Relaxed structures: P63/mmc NiSb(0001) on Fm-3m Cu(111)

3 cells of NiSb(0001) on 7 of Cu(111), with [1-100] along [2-31]; the film is strained by −1.5% and −1.5% in the plane and +1.8% along its normal. The learned potential PET-MAD placed the film on the substrate, for up to three pairs of terminations. DFT then relaxed up to 6 Å on each side of the interface, with the rest of the substrate held and the rest of the film rigid, and the same atoms of each slab alone.

The interface (42 Cu, 15 Ni and 15 Sb atoms), relaxed in r2SCAN+rVV10:
72
Lattice="-1.262 6.5574 0 -5.0479 -4.3716 0 0 0 38.4" pbc="T T F"
Cu -5.047 -1.462 7.455
Cu -2.523 -1.462 7.455
Cu -3.785 0.724 7.455
Cu -1.261 0.724 7.455
Cu -5.047 2.91 7.455
Cu -2.523 2.91 7.455
Cu -1.261 5.095 7.455
Cu -5.048 -2.92 9.483
Cu -3.786 -0.734 9.483
Cu -1.262 -0.734 9.483
Cu -5.048 1.452 9.483
Cu -2.524 1.452 9.483
Cu -3.786 3.638 9.483
Cu -1.262 3.638 9.483
Cu -3.781 -2.184 11.515
Cu -5.043 0.002 11.515
Cu -2.519 0.002 11.515
Cu -6.305 2.188 11.515
Cu -3.781 2.188 11.515
Cu -1.257 2.188 11.515
Cu -2.519 4.374 11.515
Cu -3.791 0.73 13.532
Cu -5.075 -1.468 13.571
Cu -2.516 -1.449 13.577
Cu -1.245 0.717 13.569
Cu -5.052 2.94 13.57
Cu -2.542 2.921 13.578
Cu -1.266 5.085 13.577
Cu -3.812 -0.743 15.547
Cu -2.502 1.433 15.549
Cu -5.044 1.48 15.549
Cu -5.048 -2.921 15.693
Cu -1.207 -0.756 15.671
Cu -1.312 3.6 15.671
Cu -3.795 3.697 15.668
Cu -2.571 -0.036 17.51
Cu -5.045 0.053 17.505
Cu -3.728 2.154 17.505
Cu -3.825 -2.125 17.8
Cu -1.292 2.112 17.805
Cu -6.224 2.187 17.804
Cu -2.518 4.368 17.995
Ni -5.477 -0.804 19.583
Ni -1.599 0.011 19.582
Ni -4.251 2.969 19.581
Sb -3.338 -1.417 20.661
Sb -5.85 1.419 20.659
Sb -2.139 2.177 20.652
Ni -5.46 -0.736 22.075
Ni -1.663 -0.001 22.074
Ni -4.196 2.918 22.074
Sb -5.031 -2.917 23.315
Sb -3.768 0.726 23.32
Sb -2.507 4.369 23.321
Ni -5.448 -0.732 24.614
Ni -1.662 -0.004 24.614
Ni -4.186 2.911 24.614
Sb -3.345 -1.461 25.912
Sb -5.869 1.453 25.912
Sb -2.083 2.182 25.912
Ni -5.448 -0.733 27.176
Ni -1.662 -0.004 27.176
Ni -4.186 2.91 27.176
Sb -5.029 -2.92 28.532
Sb -3.767 0.723 28.532
Sb -2.505 4.366 28.532
Ni -5.448 -0.735 29.739
Ni -1.662 -0.006 29.739
Ni -4.186 2.908 29.739
Sb -3.343 -1.462 31.008
Sb -5.867 1.452 31.008
Sb -2.081 2.181 31.008

The strained slab of P63/mmc NiSb(0001) alone (15 Ni and 15 Sb atoms), relaxed in r2SCAN+rVV10:
30
Lattice="-1.262 6.5574 0 -5.0479 -4.3716 0 0 0 25.6" pbc="T T F"
Ni -5.478 -0.725 7.079
Ni -1.692 0.004 7.079
Ni -4.216 2.918 7.079
Sb -3.37 -1.455 8.075
Sb -5.894 1.46 8.075
Sb -2.108 2.188 8.075
Ni -5.469 -0.728 9.574
Ni -1.683 0 9.574
Ni -4.207 2.915 9.574
Sb -5.046 -2.915 10.784
Sb -3.784 0.728 10.784
Sb -2.522 4.371 10.784
Ni -5.458 -0.732 12.096
Ni -1.673 -0.003 12.096
Ni -4.197 2.911 12.096
Sb -3.355 -1.46 13.394
Sb -5.879 1.454 13.394
Sb -2.093 2.183 13.394
Ni -5.458 -0.732 14.657
Ni -1.672 -0.003 14.657
Ni -4.196 2.911 14.657
Sb -5.039 -2.92 16.013
Sb -3.777 0.723 16.013
Sb -2.515 4.366 16.013
Ni -5.459 -0.734 17.22
Ni -1.673 -0.006 17.22
Ni -4.197 2.909 17.22
Sb -3.354 -1.462 18.49
Sb -5.878 1.453 18.49
Sb -2.092 2.181 18.49

The interface (42 Cu, 15 Ni and 15 Sb atoms), relaxed in r2SCAN+rVV10:
72
Lattice="-1.262 6.5574 0 -5.0479 -4.3716 0 0 0 38.4" pbc="T T F"
Cu -5.047 -1.462 7.284
Cu -2.523 -1.462 7.284
Cu -3.785 0.724 7.284
Cu -1.261 0.724 7.284
Cu -5.047 2.91 7.284
Cu -2.523 2.91 7.284
Cu -1.261 5.095 7.284
Cu -5.048 -2.92 9.311
Cu -3.786 -0.734 9.311
Cu -1.262 -0.734 9.311
Cu -5.048 1.452 9.311
Cu -2.524 1.452 9.311
Cu -3.786 3.638 9.311
Cu -1.262 3.638 9.311
Cu -3.781 -2.184 11.344
Cu -5.043 0.002 11.344
Cu -2.519 0.002 11.344
Cu -6.305 2.188 11.344
Cu -3.781 2.188 11.344
Cu -1.257 2.188 11.344
Cu -2.519 4.374 11.344
Cu -5.042 -1.459 13.391
Cu -2.521 -1.456 13.377
Cu -3.779 0.738 13.402
Cu -1.264 0.728 13.391
Cu -5.054 2.917 13.402
Cu -2.519 2.92 13.39
Cu -1.255 5.094 13.405
Cu -3.778 -0.726 15.42
Cu -1.248 -0.731 15.426
Cu -3.774 3.635 15.421
Cu -5.073 -2.925 15.456
Cu -5.039 1.458 15.464
Cu -2.504 1.485 15.454
Cu -1.232 3.611 15.456
Cu -3.773 -2.184 17.398
Cu -2.51 -0.001 17.415
Cu -2.512 4.369 17.414
Cu -5.032 -0.005 17.507
Cu -6.301 2.186 17.526
Cu -3.767 2.191 17.516
Cu -1.247 2.187 17.722
Sb -4.171 -2.866 19.788
Sb -2.898 0.83 19.784
Sb -1.605 4.448 19.781
Ni -2.465 -1.383 21.038
Ni -4.99 1.529 21.054
Ni -1.203 2.261 21.062
Sb -4.558 -0.66 22.316
Sb -0.783 0.065 22.316
Sb -3.304 2.992 22.315
Ni -2.47 -1.383 23.634
Ni -4.995 1.531 23.628
Ni -1.209 2.259 23.629
Sb -4.162 -2.838 24.925
Sb -2.9 0.805 24.925
Sb -1.638 4.448 24.925
Ni -2.479 -1.381 26.223
Ni -5.003 1.534 26.223
Ni -1.218 2.262 26.223
Sb -4.584 -0.653 27.511
Sb -0.798 0.075 27.511
Sb -3.322 2.99 27.511
Ni -2.48 -1.382 28.755
Ni -5.004 1.532 28.755
Ni -1.218 2.261 28.755
Sb -4.16 -2.835 30.211
Sb -2.898 0.808 30.211
Sb -1.636 4.451 30.211
Ni -2.476 -1.378 31.207
Ni -5 1.536 31.207
Ni -1.214 2.265 31.207

The strained slab of P63/mmc NiSb(0001) alone (15 Ni and 15 Sb atoms), relaxed in r2SCAN+rVV10:
30
Lattice="-1.262 6.5574 0 -5.0479 -4.3716 0 0 0 25.6" pbc="T T F"
Sb -4.138 -2.842 7.052
Sb -2.876 0.801 7.052
Sb -1.614 4.444 7.052
Ni -2.457 -1.384 8.373
Ni -4.981 1.53 8.373
Ni -1.195 2.259 8.373
Sb -4.561 -0.655 9.533
Sb -0.775 0.073 9.533
Sb -3.299 2.988 9.533
Ni -2.458 -1.384 10.957
Ni -4.982 1.531 10.957
Ni -1.196 2.259 10.957
Sb -4.147 -2.839 12.207
Sb -2.885 0.804 12.207
Sb -1.623 4.447 12.207
Ni -2.464 -1.381 13.505
Ni -4.988 1.533 13.505
Ni -1.202 2.262 13.505
Sb -4.569 -0.654 14.793
Sb -0.783 0.075 14.793
Sb -3.307 2.989 14.793
Ni -2.465 -1.383 16.037
Ni -4.989 1.532 16.037
Ni -1.203 2.26 16.037
Sb -4.145 -2.836 17.494
Sb -2.883 0.807 17.494
Sb -1.621 4.45 17.494
Ni -2.461 -1.379 18.489
Ni -4.985 1.535 18.489
Ni -1.199 2.264 18.489
